Hg3In3As2PSe3 (Cm)

Hg3In3As2PSe3 was derived from HgInAsSe (R3m; itself a constructed crystal) by replacing 33.3% of the As by P in an ordered pattern.

How was it computed?
r2SCAN: meta-GGA DFT (our DFT code), gave the structure
HSE06: hybrid DFT (VASP), relaxed for itself
PBEsol: plane-wave DFT (our DFT code), relaxed for itself

Computing times, on virtual CPUs of a shared AMD EPYC server
Method | k-points | One run
r2SCAN (our DFT code) | 4×4×4 | 2.5 min on 1 CPU
PBEsol (our DFT code) | 4×4×4 | 1.7 min on 1 CPU
r2SCAN+rVV10 (VASP) | 4×4×4 | not given
HSE06 (VASP) | 2×2×2 | not given
HSEsol (our DFT code) | 2×2×2 | 86 s on 1 CPU
One run is the wall time to compute the 12-atom cell from scratch, at fixed geometry with those k-points, plus any analysis of its bands, orbitals and charges, which differs between methods. Semilocal runs correct the energies, forces and stresses of HSE06 (VASP) and HSEsol (our DFT code) for a coarse k-mesh, and a single run's time leaves them out.

Spin-orbit coupling is left out of the properties listed below, though the crystal holds Hg. The formation energy's elemental references include orthorhombic P. The HSE06 k-mesh is coarse, which can put its gap about 0.1 eV off.

Where are the atoms?
Monoclinic, Cm (No. 8), with a = 7.455 Å, b = 12.912 Å, c = 7.516 Å, β = 109.3°
P 2a (0.211, 0, 0.635)
As 4b (0.213, 0.3330, 0.636)
Se 2a (0.715, 0, 0.152), 4b (0.219, 0.1650, 0.152)
In 4b (0.338, 0.1629, 0.523), 2a (0.847, 0, 0.523)
Hg 4b (1/3, 0.3337, 0.999), 2a (0.327, 0, 0.985)

In has 2 As at 2.64, 1 P at 2.56 and 1 Se at 2.63 Å.

What is known of its stability?
At 0 K, r2SCAN finds no imaginary vibration at the zone centre.

What does the calculation predict?
Property | Method and value
Band gap (eV) | r2SCAN gives 0.05, HSE06 gives 0.37, PBEsol gives 0.00
Formation energy (eV/atom) | r2SCAN gives −0.342, HSE06 gives −0.350, PBEsol gives −0.222
Volume per atom (Å³) | r2SCAN gives 28.45, HSE06 gives 28.34, PBEsol gives 27.95
Bulk modulus (GPa) | PBEsol gives 55
Harmonic-mean electron mass (m_e) | HSE06 gives 0.033
Harmonic-mean hole mass (m_e) | HSE06 gives 0.12

The r2SCAN gap is so narrow that the bands may be crossed or inverted.